Relaxed crystal structures

Ta2Fe3Ge2 (R3m), relaxed in r2SCAN:
{"group": "R3m", "cell": {"a": 4.084, "c": 19.872}, "sites": [["Ge", "3a", 0, 0, 0], ["Fe", "3a", 0, 0, 0.1273], ["Ta", "3a", 0, 0, 0.2511], ["Fe", "3a", 0, 0, 0.3791], ["Ge", "3a", 0, 0, 0.5086], ["Fe", "3a", 0, 0, 0.6328], ["Ta", "3a", 0, 0, 0.7602]]}

Os2GeSi2 (Pbcn), relaxed in r2SCAN:
{"group": "Pbcn", "cell": {"a": 11.233, "b": 9.111, "c": 5.654}, "sites": [["Os", "8d", 0.2451, 0.191, 0.2351], ["Os", "4c", 0, 0.5756, 0.25], ["Os", "4c", 0, 0.0401, 0.25], ["Si", "8d", 0.4261, 0.2967, 0.4401], ["Ge", "8d", 0.3127, 0.4398, 0.0901], ["Si", "8d", 0.1211, 0.3817, 0.3982]]}

Ta2Co2GeSi (P-4m2), relaxed in r2SCAN:
{"group": "P-4m2", "cell": {"a": 3.979, "c": 5.628}, "sites": [["Ge", "1a", 0, 0, 0], ["Si", "1c", 0.5, 0.5, 0.5], ["Ta", "1b", 0.5, 0.5, 0], ["Ta", "1d", 0, 0, 0.5], ["Co", "2g", 0, 0.5, 0.2545]]}

TaWFeCoGeSi (Pmm2), relaxed in r2SCAN:
{"group": "Pmm2", "cell": {"a": 3.945, "b": 3.954, "c": 5.597}, "sites": [["Ge", "1a", 0, 0, 0], ["Si", "1d", 0.5, 0.5, 0.5027], ["Ta", "1d", 0.5, 0.5, 0.0003], ["W", "1a", 0, 0, 0.5018], ["Co", "1b", 0, 0.5, 0.2627], ["Fe", "1c", 0.5, 0, 0.7387]]}

TaWFeCoGeSi (P1), relaxed in r2SCAN:
{"group": "P1", "cell": {"a": 5.59, "b": 5.591, "c": 6.842, "alpha": 65.95, "beta": 114.07, "gamma": 90}, "sites": [["Ta", "1a", 0.0023, 0.4996, 0.0014], ["Ta", "1a", 0.7511, 0.2485, 0.5014], ["W", "1a", 0.2512, 0.7521, 0.5015], ["W", "1a", 0.4986, 0.9995, 0.0015], ["Fe", "1a", 0.134, 0.8771, 0.7476], ["Fe", "1a", 0.3778, 0.1126, 0.2556], ["Co", "1a", 0.6155, 0.3771, 0.7471], ["Co", "1a", 0.8775, 0.6309, 0.2557], ["Ge", "1a", 0, 0, 0], ["Ge", "1a", 0.5009, 0.4983, 0.0029], ["Si", "1a", 0.2513, 0.2484, 0.5014], ["Si", "1a", 0.7516, 0.7517, 0.5016]]}

Os2GeSi (P21), relaxed in r2SCAN:
{"group": "P2_1", "cell": {"a": 4.817, "b": 4.83, "c": 4.855, "beta": 91.11}, "sites": [["Os", "2a", 0.1211, 0.128, 0.8663], ["Os", "2a", 0.3756, 0.8873, 0.3765], ["Si", "2a", 0.8355, 0.8402, 0.5798], ["Ge", "2a", 0.6659, 0.1676, 0.0852]]}

Ta2Co2GeSi (P21/m), relaxed in r2SCAN:
{"group": "P2_1/m", "cell": {"a": 6.23, "b": 3.667, "c": 7.041, "beta": 90.48}, "sites": [["Ta", "2e", 0.0168, 0.25, 0.6766], ["Ta", "2e", 0.5234, 0.25, 0.8146], ["Co", "2e", 0.1441, 0.25, 0.0714], ["Co", "2e", 0.6374, 0.25, 0.4419], ["Ge", "2e", 0.7713, 0.25, 0.1202], ["Si", "2e", 0.2747, 0.25, 0.3851]]}

Ta2Co2GeSi (I-42d), relaxed in r2SCAN:
{"group": "I-42d", "cell": {"a": 5.628, "c": 11.253}, "sites": [["Ge", "4a", 0, 0, 0], ["Si", "4b", 0, 0, 0.5], ["Ta", "8c", 0, 0, 0.2507], ["Co", "8d", 0.2567, 0.25, 0.125]]}
